Relaxed structures: Au4In3Sb3

One point defect at a time was put into Au4In3Sb3: Au vacancy (site 1 of 4); Au vacancy (site 4 of 4). The perfect cell has 30 atoms. Its lattice was held, and the atoms relaxed.

A neutral Au vacancy (site 1 of 4) in Au4In3Sb3 (P3m1), 30-atom cell, relaxed in r2SCAN:
{"group": "P31m", "cell": {"a": 7.947, "c": 13.278}, "sites": [["Au", "1a", 0, 0, 0.7858], ["Au", "2b", "1/3", "2/3", 0.0075], ["Au", "2b", "1/3", "2/3", 0.7855], ["Au", "3c", 0, 0.3271, 0.2837], ["Au", "3c", 0, 0.334, 0.5007], ["In", "1a", 0, 0, 0.1901], ["In", "1a", 0, 0, 0.5697], ["In", "2b", "1/3", "2/3", 0.2197], ["In", "2b", "1/3", "2/3", 0.5709], ["In", "3c", 0, 0.3341, 0.7145], ["Sb", "3c", 0, 0.3233, 0.0729], ["Sb", "3c", 0, 0.6671, 0.8747], ["Sb", "3c", 0, 0.6699, 0.4004]]}

A neutral Au vacancy (site 1 of 4) in Au4In3Sb3 (P3m1), 30-atom cell, relaxed in PBEsol:
{"group": "P31m", "cell": {"a": 7.891, "c": 13.154}, "sites": [["Au", "1a", 0, 0, 0.791], ["Au", "2b", "1/3", "2/3", 0.0047], ["Au", "2b", "1/3", "2/3", 0.7864], ["Au", "3c", 0, 0.3307, 0.2831], ["Au", "3c", 0, 0.3336, 0.4992], ["In", "1a", 0, 0, 0.2004], ["In", "1a", 0, 0, 0.5713], ["In", "2b", "1/3", "2/3", 0.2169], ["In", "2b", "1/3", "2/3", 0.5714], ["In", "3c", 0, 0.3328, 0.715], ["Sb", "3c", 0, 0.3162, 0.0683], ["Sb", "3c", 0, 0.6673, 0.8818], ["Sb", "3c", 0, 0.6681, 0.3967]]}

A neutral Au vacancy (site 4 of 4) in Au4In3Sb3 (P3m1), 30-atom cell, relaxed in r2SCAN:
{"group": "P31m", "cell": {"a": 7.947, "c": 13.278}, "sites": [["Au", "1a", 0, 0, 0.4946], ["Au", "2b", "1/3", "2/3", 0.2766], ["Au", "2b", "1/3", "2/3", 0.4954], ["Au", "3c", 0, 0.6652, 0.0048], ["Au", "3c", 0, 0.6659, 0.7814], ["In", "1a", 0, 0, 0.7116], ["In", "2b", "1/3", "2/3", 0.7103], ["In", "3c", 0, 0.666, 0.5665], ["In", "3c", 0, 0.7022, 0.2298], ["Sb", "1a", 0, 0, 0.0859], ["Sb", "2b", "1/3", "2/3", 0.0717], ["Sb", "3c", 0, 0.3295, 0.8747], ["Sb", "3c", 0, 0.3307, 0.3994]]}

A neutral Au vacancy (site 4 of 4) in Au4In3Sb3 (P3m1), 30-atom cell, relaxed in PBEsol:
{"group": "P31m", "cell": {"a": 7.891, "c": 13.154}, "sites": [["Au", "1a", 0, 0, 0.4893], ["Au", "2b", "1/3", "2/3", 0.2788], ["Au", "2b", "1/3", "2/3", 0.4953], ["Au", "3c", 0, 0.6652, 0.0021], ["Au", "3c", 0, 0.6668, 0.7825], ["In", "1a", 0, 0, 0.7101], ["In", "2b", "1/3", "2/3", 0.7106], ["In", "3c", 0, 0.6677, 0.567], ["In", "3c", 0, 0.7037, 0.2298], ["Sb", "1a", 0, 0, 0.0798], ["Sb", "2b", "1/3", "2/3", 0.0719], ["Sb", "3c", 0, 0.3305, 0.8809], ["Sb", "3c", 0, 0.3323, 0.397]]}
